Relaxed structures: F-43m ZnS(110) on P-43m Cu3TaS4(110)

2 cells of ZnS(110) on 1 of Cu3TaS4(110), with [001] along [001]; the film is strained by +1.4% and +1.4% in the plane and −1.0% along its normal. The learned potential PET-MAD placed the film on the substrate, for up to three pairs of terminations. DFT then relaxed up to 6 Å on each side of the interface, with the rest of the substrate held and the rest of the film rigid, and the same atoms of each slab alone.

The interface (15 Cu, 40 S, 5 Ta and 20 Zn atoms), relaxed in r2SCAN+rVV10:
80
Lattice="5.4481 0 0 0 7.7047 0 0 0 51.2" pbc="T T F"
S 4.171 4.212 6.566
Cu 2.97 6 7.017
S 1.366 2.035 8.425
Ta 2.741 3.852 8.381
Cu 0.016 3.923 8.479
S 1.402 5.798 8.566
Cu 2.653 1.918 10.342
S 4.036 3.804 10.297
Cu 2.778 5.724 10.418
S 4.054 7.703 10.416
Cu 0 0 12.296
Ta 2.724 0 12.296
S 1.391 1.885 12.296
S 1.391 5.819 12.296
S 4.057 0 14.181
Cu 2.724 1.926 14.222
Cu 2.724 5.779 14.222
S 4.057 3.852 14.263
S 1.391 1.967 16.148
Cu 0 3.852 16.148
Ta 2.724 3.852 16.148
S 1.391 5.738 16.148
S 4.057 3.852 18.034
S 4.057 0 18.115
Cu 2.724 1.926 18.074
Cu 2.724 5.779 18.074
Cu 0 0 20.001
Ta 2.724 0 20.001
S 1.391 1.885 20.001
S 1.391 5.819 20.001
S 4.057 0.002 21.883
Cu 2.695 1.941 21.929
Cu 2.763 5.744 21.905
S 4.064 3.836 21.973
S 1.408 2.023 23.837
Cu 0.044 3.9 23.791
S 1.422 5.744 23.796
Ta 2.77 3.846 23.893
S 4.139 4.15 25.75
Cu 2.42 5.633 25.834
S 1.405 2.259 27.514
Zn 0.06 4.089 27.736
S 1.294 6.11 27.65
Zn 0.281 0.415 28.034
Zn 2.649 2.284 29.444
S 4.002 0.333 29.513
S 4.032 4.169 29.522
Zn 2.706 6.075 29.501
Zn 5.406 0.327 31.405
S 1.307 2.245 31.382
Zn 5.418 4.169 31.4
S 1.302 6.104 31.386
S 4.02 0.322 33.269
Zn 2.679 2.248 33.27
S 4.02 4.174 33.269
Zn 2.679 6.1 33.27
S 1.296 2.248 35.15
S 1.296 6.1 35.15
Zn 5.403 0.322 35.15
Zn 5.403 4.174 35.15
S 4.02 0.322 37.03
Zn 2.679 2.248 37.031
S 4.02 4.174 37.03
Zn 2.679 6.1 37.031
Zn 5.403 0.322 38.911
S 1.296 2.248 38.911
Zn 5.403 4.174 38.911
S 1.296 6.1 38.911
S 4.034 0.329 40.806
Zn 2.686 2.255 40.766
S 4.034 4.181 40.806
Zn 2.686 6.108 40.766
Zn 5.401 0.334 42.745
S 1.294 2.26 42.659
Zn 5.401 4.187 42.745
S 1.294 6.113 42.659
Zn 3.058 2.263 44.1
Zn 3.058 6.115 44.1
S 4.096 0.336 44.648
S 4.096 4.189 44.648

The strained slab of F-43m ZnS(110) alone (20 S and 20 Zn atoms), relaxed in r2SCAN+rVV10:
40
Lattice="5.4481 0 0 0 7.7047 0 0 0 30.24" pbc="T T F"
S 1.376 2.256 6.562
S 1.375 6.108 6.561
Zn 0.34 0.33 7.108
Zn 0.34 4.182 7.108
Zn 2.683 2.252 8.466
Zn 2.682 6.104 8.465
S 4.022 0.325 8.555
S 4.023 4.178 8.555
Zn 5.417 0.321 10.444
S 1.316 2.247 10.406
Zn 5.418 4.173 10.445
S 1.316 6.099 10.406
S 4.023 0.314 12.3
Zn 2.682 2.24 12.301
S 4.023 4.166 12.3
Zn 2.682 6.092 12.301
Zn 5.406 0.314 14.181
S 1.299 2.24 14.181
Zn 5.406 4.166 14.181
S 1.299 6.092 14.181
S 4.023 0.314 16.061
Zn 2.682 2.24 16.062
S 4.023 4.166 16.061
Zn 2.682 6.092 16.062
Zn 5.406 0.314 17.942
S 1.299 2.24 17.942
Zn 5.406 4.166 17.942
S 1.299 6.092 17.942
S 4.036 0.321 19.838
Zn 2.689 2.247 19.797
S 4.036 4.173 19.838
Zn 2.689 6.1 19.797
S 1.297 2.252 21.69
S 1.297 6.105 21.69
Zn 5.404 0.326 21.776
Zn 5.404 4.179 21.776
Zn 3.061 2.255 23.131
Zn 3.061 6.107 23.131
S 4.099 0.328 23.679
S 4.099 4.181 23.679
